Relaxed structures: amorphous Sn44Zn36Si13Ga7 oxide

A learned potential made each cell by melting and quenching, and DFT then relaxed it at 0 K.

A cell of the glass, with its volume free (Ga2O61Si5Sn17Zn14), relaxed in r2SCAN+rVV10:
99
Lattice="10.8033 0 0 0 10.8033 0 0 0 10.8033" pbc="T T T"
O 1.654 5.031 0.034
Si 9.636 2.996 0.089
Ga 8.17 9.317 0.068
O 5.8 2.621 0.272
Si 3.123 4.457 0.265
O 6.411 5.581 0.321
O 9.85 9.662 0.514
O 1.759 10.155 0.457
O 8.757 4.18 0.772
O 3.948 5.668 1.038
O 10.282 1.886 1.119
Sn 5.542 10.344 1.072
O 3.196 3.256 1.308
O 4.066 8.875 1.341
O 3.913 0.726 1.436
O 6.98 8.948 1.478
O 8.811 6.914 1.634
O 0.984 6.95 1.571
Si 5.447 5.543 1.656
Zn 10.39 8.3 1.744
Sn 4.854 2.376 2.166
O 0.255 4.338 2.341
Sn 2.383 10.636 2.332
O 6.251 0.809 2.492
O 5.682 4.219 2.607
O 5.666 6.815 2.582
Zn 9.176 5.007 2.764
O 0.685 9.684 2.931
Sn 7.455 7.725 3.046
O 1.774 1.572 3.125
Sn 10.784 2.446 3.073
Sn 1.591 5.598 3.12
Zn 4.32 8.126 3.231
O 9.189 8.806 3.493
O 8.959 3.144 3.629
O 2.862 6.967 3.768
O 3.469 9.87 3.836
O 7.903 5.92 3.853
O 9.861 0.734 3.984
Si 10.264 9.968 3.971
O 4.387 1.886 4.1
O 6.126 8.778 4.214
Zn 5.867 0.011 4.263
O 2.849 4.458 4.3
Zn 6.456 4.749 4.459
O 0.178 6 4.548
O 0.662 3.13 4.95
Sn 2.628 2.432 4.994
Sn 8.586 2.116 5.285
Ga 3.568 6.082 5.323
Zn 9.878 7.435 5.282
O 7.341 0.552 5.413
O 10.642 9.366 5.44
O 5.364 5.837 5.607
O 6.948 3.284 5.726
O 1.74 0.578 5.832
Sn 2.951 9.743 5.786
Zn 6.134 7.619 5.921
O 8.146 7.232 6.1
O 3.795 7.948 6.05
Sn 0.41 4.907 6.271
O 4.55 10.683 6.486
Zn 5.551 2.04 6.608
O 3.785 2.804 6.603
O 9.617 1.158 6.82
O 9.435 3.752 6.757
O 2.389 5.695 6.792
Zn 7.875 10.311 6.96
O 10.559 6.641 7.166
Sn 0.234 10.417 7.169
Zn 7.589 4.364 7.299
O 1.194 3.497 7.486
O 6.689 8.763 7.454
O 1.824 9.241 7.462
Zn 2.473 7.389 7.779
Zn 3.029 4.003 7.864
O 9.4 9.416 7.896
O 6.457 0.681 7.983
Sn 8.802 7.43 7.963
Sn 10.412 2.528 8.178
Sn 5.195 9.793 8.164
O 6.37 3.289 8.417
O 8.055 5.617 8.673
O 0.475 0.795 8.826
O 4.064 8.196 8.791
Sn 6.804 1.724 9.635
O 3.778 4.308 9.585
O 8.76 2.11 9.751
O 10.706 3.553 9.838
Zn 5.684 4.338 9.834
O 7.968 7.857 9.8
O 1.826 7.495 9.876
O 4.524 10.457 9.95
O 10.283 6.458 10.145
Sn 3.107 8.967 10.376
O 7.059 10.758 10.54
Zn 0.123 0.262 10.656
Sn 8.387 6.012 10.665
Si 0.939 6.464 10.784

A cell of the glass, with its volume free (Ga4O64Si5Sn17Zn14), relaxed in r2SCAN+rVV10:
104
Lattice="10.9176 0 0 0 10.9176 0 0 0 10.9176" pbc="T T T"
O 8.609 3.326 0.051
O 4.454 6.08 0.16
Sn 8.426 7.288 0.436
O 1.954 7.598 0.745
O 7.429 0.645 0.75
O 1.568 1.611 0.827
Sn 9.159 10.468 0.802
O 3.78 3.544 0.861
O 0.442 4.229 0.877
Sn 5.598 4.732 1.199
O 7.632 9.025 1.301
Sn 0.499 6.24 1.391
O 4.906 8.534 1.387
O 6.968 6.282 1.453
O 9.926 1.448 1.58
O 6.52 2.999 1.552
O 10.056 7.725 1.607
Ga 2.124 3.626 1.668
Zn 3.975 10.347 1.667
Sn 3.547 6.989 1.807
Sn 8.609 2.894 2.062
O 2.178 5.471 2.237
O 10.333 10.065 2.389
Sn 0.737 0.771 2.506
Zn 6.629 0.213 2.675
Zn 6.573 7.87 2.717
O 2.209 10.267 2.694
O 4.656 5.553 2.8
O 8.531 4.671 2.907
O 4.74 0.575 2.968
O 2.022 2.459 3.181
O 10.73 6.214 3.429
O 7.806 1.653 3.461
O 3.341 7.989 3.512
Sn 10.028 8.355 3.559
O 10.509 3.535 3.819
O 8.238 7.604 3.845
Si 9.766 4.994 3.94
Si 2.396 9.202 3.931
O 6.43 9.511 3.9
O 5.285 3.483 4.14
Zn 3.9 1.934 4.193
Si 4.886 5.062 4.379
O 0.929 8.648 4.428
O 0.314 0.801 4.459
O 6.083 6.056 4.738
Sn 6.776 2.307 5.047
Sn 0.978 2.698 5.033
Zn 5.02 10.346 4.96
O 9.315 9.597 5.122
O 3.617 5.156 5.35
Ga 7.578 8.791 5.269
O 3.058 9.841 5.301
O 9.281 5.363 5.443
O 5.263 1.231 5.659
O 2.672 2.028 5.807
Ga 7.423 5.733 5.902
Sn 9.947 0.354 6.05
O 7.973 1 6.077
O 7.408 3.794 6.116
O 0.973 4.414 6.099
Zn 1.419 8.636 6.373
O 10.518 2.217 6.495
O 7.687 7.461 6.51
O 6.293 9.707 6.547
Zn 2.526 0.387 6.738
Zn 10.029 4.095 6.819
Sn 2.54 5.114 7.012
O 1.878 6.974 7.087
O 0.691 10.312 7.074
Sn 7.183 0.173 7.756
O 6.58 5.552 7.77
Zn 5.09 9.09 7.906
O 9.136 10.616 7.888
O 10.043 7.698 8.004
O 3.837 10.666 8.029
Zn 7.376 3.798 8.077
Zn 8.264 6.957 8.251
O 3.853 4.707 8.441
O 9.125 4.669 8.402
Ga 0.657 6.84 8.557
O 7.296 1.964 8.686
Sn 10.528 9.537 8.823
O 0.996 5.105 8.92
O 4.283 7.721 8.883
Sn 5.342 6.061 9.223
O 1.259 8.489 9.207
O 2.336 1.286 9.324
O 6.245 10.161 9.255
Si 3.764 0.45 9.495
O 0.081 2.454 9.503
O 7.052 7.274 9.812
O 4.818 1.636 9.911
Zn 3.86 3.414 9.871
Sn 10.272 4.197 9.997
O 5.97 4.161 10.105
Zn 2.91 8.463 10.12
Si 0.967 1.365 10.237
O 9.199 9.058 10.28
O 0.07 10.901 10.329
Sn 6.749 2.231 10.573
O 9.966 6.119 10.665
O 3.613 10.249 10.664
Zn 6.125 9.04 10.801

A cell of the glass, with its volume free (Ga2O61Si5Sn17Zn14), relaxed in r2SCAN+rVV10:
99
Lattice="10.7533 0 0 0 10.7533 0 0 0 10.7533" pbc="T T T"
O 1.637 1.201 0.148
O 2.089 4.464 0.051
O 9.091 5.376 0.288
O 6.71 0.692 0.354
O 0.096 7.399 0.684
O 7.754 8.8 0.797
O 3.997 0.298 0.919
Sn 3.827 4.441 0.986
O 1.839 8.932 1.028
Sn 8.723 7.061 1.099
Zn 5.409 1.752 1.417
Ga 9.127 2.334 1.649
Zn 5.485 7.524 1.629
O 0.097 3.112 1.738
Sn 2.155 0.06 1.807
O 3.888 6.342 1.805
O 6.987 6.252 1.861
O 5.328 3.631 2.049
Si 0.571 8.177 2.1
O 9.068 0.573 2.315
Sn 7.442 10.1 2.297
O 2.487 4.197 2.636
O 9.795 7.577 2.73
O 0.413 9.762 2.696
Si 1.297 3.101 2.821
O 8.055 3.205 2.781
O 1.822 1.608 3.047
O 6.198 0.753 3.089
O 5.966 8.792 3.056
Sn 6.813 4.705 3.204
O 1.519 7.448 3.323
O 3.109 9.973 3.34
Sn 3.192 6.103 3.638
Zn 4.908 10.281 3.947
Ga 10 10.608 3.937
O 0.48 3.538 4.201
O 5.061 5.483 4.171
O 8.46 9.521 4.172
Zn 7.361 1.798 4.372
Zn 8.886 7.529 4.425
O 7.61 6.132 4.529
Zn 5.978 7.342 4.5
Sn 2.135 8.959 4.72
O 9.417 1.477 4.787
O 3.738 7.686 4.811
O 6.767 3.526 4.958
O 2.36 5.17 5.16
O 0.612 10.222 5.245
Si 10.372 2.622 5.346
Sn 0.402 5.332 5.485
Zn 5.073 4.201 5.631
O 10.361 7.069 5.659
O 4.189 10.299 5.78
O 4.09 2.559 5.94
O 9.619 3.979 5.857
O 6.792 0.66 5.952
Zn 7.526 9.655 6.012
O 0.874 2.015 6.2
O 6.286 8.177 6.209
Zn 7.75 4.024 6.603
O 2.189 8.877 6.737
Sn 2.431 3.161 6.841
Zn 4.276 8.518 6.766
Sn 5.063 0.904 6.909
O 1.089 4.624 7.194
O 8.878 8.91 7.244
Sn 1.298 10.663 7.228
O 5.944 4.816 7.278
Zn 6.623 6.683 7.397
Zn 9.676 7.175 7.561
O 10.252 0.345 7.891
O 2.651 1.4 7.908
O 8.46 2.883 8.044
O 8.338 5.845 8.016
O 3.316 4.302 8.246
O 4.84 7.289 8.161
O 5.822 2.147 8.253
Si 9.252 9.95 8.455
O 0.501 6.942 8.63
O 4.773 10.56 8.707
O 7.794 10.591 8.864
Sn 5.223 3.951 8.963
Sn 1.613 5.333 9.084
O 2.002 9.983 9.096
O 0.058 4.059 9.333
Sn 8.837 4.372 9.399
Sn 7.511 1.752 9.482
O 9.96 9.14 9.649
Si 4.371 7.106 9.682
Sn 3.332 0.794 9.809
O 2.736 7.06 9.759
Sn 1.083 8.412 9.925
O 6.925 3.717 10.041
Zn 6.137 9.819 10.052
O 4.828 5.577 10.188
O 4.25 2.735 10.409
O 9.144 2.336 10.575
Zn 0.659 2.814 10.612
O 5.118 8.219 10.6

A cell of the glass, with its volume free (Ga2O61Si5Sn17Zn14), relaxed in r2SCAN+rVV10:
99
Lattice="10.6543 0 0 0 10.6543 0 0 0 10.6543" pbc="T T T"
O 4.144 6.673 0.072
Ga 6.92 4.77 0.378
O 8.916 8.866 0.363
Sn 0.083 9.811 0.396
Sn 4.495 2.915 0.537
O 8.764 4.076 0.538
Sn 8.28 1.983 0.553
O 1.761 0.29 0.933
O 1.047 8.111 0.858
O 7.257 0.314 1.013
O 6.532 3.022 0.964
O 4.522 0.868 1.237
O 0.535 4.311 1.273
Sn 5.287 7.396 1.534
O 6.391 5.596 1.966
Zn 10.569 6.96 2.017
O 3.647 8.615 2.004
O 9.479 2.109 2.162
O 3.937 3.963 2.163
Sn 8.144 9.66 2.348
O 10.114 10.325 2.27
Sn 3.184 10.516 2.391
Zn 2.122 4.445 2.578
O 6.708 8.284 2.618
Sn 9.739 3.931 2.818
Zn 0.502 1.25 2.896
O 9.238 5.77 2.898
O 1.502 6.262 3.062
O 4.521 6.571 3.277
O 9.239 8.234 3.329
O 2.38 1.329 3.437
Sn 5.353 4.714 3.556
Zn 7.803 6.899 3.635
Sn 2.805 7.552 3.664
O 6.195 2.931 3.766
O 0.793 3.557 3.81
O 1.909 9.378 3.808
O 7.606 0.267 3.907
O 4.615 10.294 4.032
Zn 0.031 9.134 4.167
Sn 5.818 1.179 4.459
O 8.815 3.133 4.473
O 6.914 5.586 4.856
O 0.187 0.978 4.983
Zn 8.893 1.091 5.119
O 4.048 4.477 5.065
Zn 2.56 0.37 5.18
Zn 5.042 8.767 5.273
Ga 0.592 2.747 5.462
O 3.478 7.654 5.53
O 4.139 1.763 5.593
O 6.952 8.531 5.608
Sn 8.333 4.378 5.888
Si 3.703 3.259 6.039
O 10.643 8.398 5.975
O 6.782 1.077 6.289
O 2.11 3.317 6.359
O 8.942 6.207 6.484
Zn 6.786 6.79 6.592
O 9.931 3.231 6.761
O 0.914 6.023 6.878
Si 10.326 7.055 6.859
O 2.382 10.141 6.876
Zn 2.754 6.757 7.071
O 5.006 9.56 7.144
O 9.202 0.211 7.18
O 7.002 3.87 7.171
Sn 7.265 9.796 7.16
Zn 0.37 9.81 7.383
O 4.522 3.431 7.5
O 5.313 6.106 7.735
Si 3.545 9.555 7.861
Sn 6.403 2.193 8.019
Zn 1.328 4.302 7.981
O 1.101 1.716 8.106
O 7.333 8.073 8.229
O 10.087 7.78 8.309
Sn 9.823 1.931 8.407
Si 4.529 4.846 8.427
O 2.969 5.261 8.42
O 3.164 8.095 8.492
O 6.878 0.206 8.775
O 8.055 2.52 9.179
Zn 5.447 7.364 9.244
O 3.715 10.502 9.228
O 10.595 3.88 9.275
O 0.972 9.955 9.255
O 5.254 1.844 9.594
Sn 2.095 1.014 9.682
Sn 8.669 7.446 9.653
O 5.237 4.4 9.832
O 7.124 6.327 10.115
O 9.881 1.035 10.294
O 2.714 2.758 10.335
Sn 5.628 0.001 10.368
Zn 2.547 7.676 10.43
Si 10.239 4.639 10.648
O 10.025 6.229 10.56
O 5.752 8.738 10.621

A cell of the glass, with its volume free (Ga4O61Si5Sn16Zn13), relaxed in r2SCAN+rVV10:
99
Lattice="10.6867 0 0 0 10.6867 0 0 0 10.6867" pbc="T T T"
Si 0.656 3.706 0.148
O 8.238 9.618 0.2
Zn 7.917 0.932 0.384
O 1.492 2.329 0.437
Sn 6.375 3.885 0.359
O 8.039 4.863 0.386
O 2.531 0.01 0.524
O 9.393 7.326 0.754
Zn 4.619 0.531 0.899
O 4.697 4.976 1.044
Sn 0.561 0.56 1.054
Si 9.063 8.806 1.337
O 9.516 1.516 1.381
Ga 4.099 6.965 1.435
O 5.911 7.489 1.527
O 6.382 0.55 1.592
O 0.104 4.234 1.587
O 2.916 8.405 1.587
O 10.566 9.423 1.651
O 6.146 3.32 2.248
Zn 1.291 8.363 2.563
O 3.097 5.976 2.704
O 8.162 8.814 2.705
O 4.212 0.734 3.013
O 0.984 0.944 3.008
Zn 9.983 2.519 2.968
Sn 4.456 4.42 3.003
Sn 1.197 5.124 3.014
Ga 6.04 1.628 3.067
O 2.545 3.668 3.341
O 8.329 6.043 3.324
Sn 6.852 7.353 3.254
Zn 2.633 1.833 3.429
O 0.668 6.889 3.671
O 4.703 8.293 3.921
O 10.262 4.289 4.047
O 5.593 5.707 4.176
O 7.268 1.071 4.274
O 1.911 9.28 4.338
O 5.004 2.957 4.366
Sn 3.768 10.036 4.37
Si 8.931 5.145 4.487
Zn 8.027 9.943 4.515
O 9.895 1.666 4.74
O 9.869 9.351 4.844
O 7.829 3.98 4.925
Sn 0.525 0.14 4.96
O 7.081 8.082 5.147
O 2.52 0.953 5.251
Zn 1.632 7.514 5.27
Sn 5.833 4.218 5.725
O 3.278 6.521 5.73
Sn 8.225 2.079 5.786
Sn 5.17 7.566 5.775
O 9.297 5.98 5.882
O 4.799 9.82 6.037
Zn 9.567 7.97 6.191
O 3.798 3.984 6.413
O 8.11 0.171 6.465
O 1.271 4.939 6.486
Zn 3.065 2.161 6.646
Si 2.827 5.271 6.719
O 6.616 2.765 6.847
O 5.87 5.891 6.855
O 0.788 7.932 6.921
O 0.364 0.323 7.017
O 9.579 3.162 7.062
Ga 10.235 4.923 7.138
O 4.731 8.003 7.715
O 4.325 1.306 8.022
O 9.251 9.012 8.025
Si 8.218 10.311 7.992
Sn 4.772 9.997 8.06
O 1.791 2.41 8.183
O 3.099 5.723 8.254
Sn 0.668 9.393 8.274
Sn 10.463 1.884 8.379
O 6.732 9.934 8.503
O 2.717 10.021 8.534
Zn 5.849 2.385 8.571
O 10.112 5.99 8.676
O 8.771 0.897 8.836
Sn 5.088 6.348 8.789
O 5.346 4.4 9.277
Zn 1.471 6.391 9.257
Sn 2.682 1.237 9.546
O 6.878 7.124 9.461
O 0.515 0.357 9.644
O 10.251 3.387 9.704
O 1.272 8.209 9.798
Sn 8.627 6.317 9.964
O 6.939 2.287 10.089
O 3.914 7.14 10.247
O 4.738 9.729 10.164
Zn 3.538 4.126 10.277
O 1.769 4.828 10.402
Ga 2.949 8.9 10.455
O 4.104 2.255 10.557
Zn 6.451 8.817 10.606

A cell of the glass, with its volume free (Ga2O61Si5Sn17Zn14), relaxed in r2SCAN+rVV10:
99
Lattice="10.7644 0 0 0 10.7644 0 0 0 10.7644" pbc="T T T"
Zn 9.346 4.261 0.146
O 4.488 7.948 0.069
O 9.16 7.86 0.187
O 2.282 2.188 0.276
O 4.475 0.139 0.514
Sn 0.394 1.613 0.478
O 2.739 5.503 0.596
Sn 5.907 9.498 0.67
O 0.274 10.464 0.991
O 6.848 7.537 1.144
O 9.579 2.596 1.157
Zn 3.696 1.607 1.448
O 5.518 4.983 1.363
Si 8.399 7.127 1.406
O 0.754 7.767 1.416
O 7.331 10.671 1.414
O 8.473 5.5 1.451
Sn 4.898 6.852 1.726
O 6.791 2.572 1.852
Sn 1.61 6.175 2.085
Si 7.225 1.124 2.481
O 5.311 8.829 2.565
Sn 6.934 4.449 2.661
O 0.838 1.645 2.759
O 0.532 4.605 2.803
O 3.362 6.651 2.914
O 8.72 7.749 2.905
Zn 0.974 10.354 2.895
Sn 9.965 2.761 3.14
O 3.629 1.718 3.31
O 8.617 1.199 3.371
Zn 4.3 10.298 3.459
O 6.055 0.738 3.597
O 6.249 6.338 3.648
Zn 6.888 8.275 3.607
O 2.567 9.553 3.559
O 8.485 3.991 3.746
O 1.031 6.941 4.013
O 5.623 3.866 4.175
O 10.312 9.833 4.192
Ga 5.09 2.136 4.388
Zn 2.051 2.246 4.473
Zn 2.853 7.9 4.525
Sn 10.021 7.872 4.453
Sn 0.643 4.991 4.854
Zn 8.702 0.232 5.13
O 10.518 3.14 5.075
O 7.453 9.311 5.133
O 2.389 4.099 5.168
O 9.654 6.01 5.288
Sn 5.472 5.507 5.387
O 4.799 9.662 5.443
O 3.819 6.575 5.629
O 1.87 0.777 5.687
Zn 8.594 3.647 5.722
Zn 0.544 10.128 5.933
O 4.463 1.678 6.046
O 7.776 1.849 6.062
Si 6.229 9.349 6.234
O 7.188 5.004 6.3
O 10.168 8.337 6.401
O 2.122 8.984 6.416
Sn 3.417 10.667 6.561
O 1.185 5.961 6.66
O 9.925 0.337 6.845
Ga 2.91 5.272 6.827
O 4.578 4.439 6.904
O 6.123 7.911 6.987
O 6.465 10.635 7.202
Sn 10.156 6.561 7.335
Si 7.142 1.344 7.477
O 9.557 4.472 7.569
Sn 4.232 2.716 7.85
O 6.186 2.466 8.114
O 2.224 3.748 8.097
Sn 7.576 5.063 8.238
Sn 2.162 8.103 8.202
O 3.309 0.993 8.273
Zn 0.185 3.311 8.293
O 8.486 6.841 8.339
O 3.972 9.219 8.262
Si 9.705 0.439 8.432
O 3.364 6.537 8.385
O 8.246 1.098 8.648
Sn 5.159 7.632 8.817
O 0.463 7.312 8.967
O 0.022 1.456 9.172
O 5.99 5.87 9.165
Zn 8.235 8.508 9.236
O 9.727 9.765 9.207
O 6.486 9.078 9.564
O 1.798 9.469 9.64
O 4.291 3.409 9.792
Zn 3.415 10.532 9.759
O 7.771 3.989 9.863
Sn 2.41 4.047 10.127
O 0.38 3.977 10.191
Zn 5.914 4.189 10.405
Sn 0.186 8.781 10.596
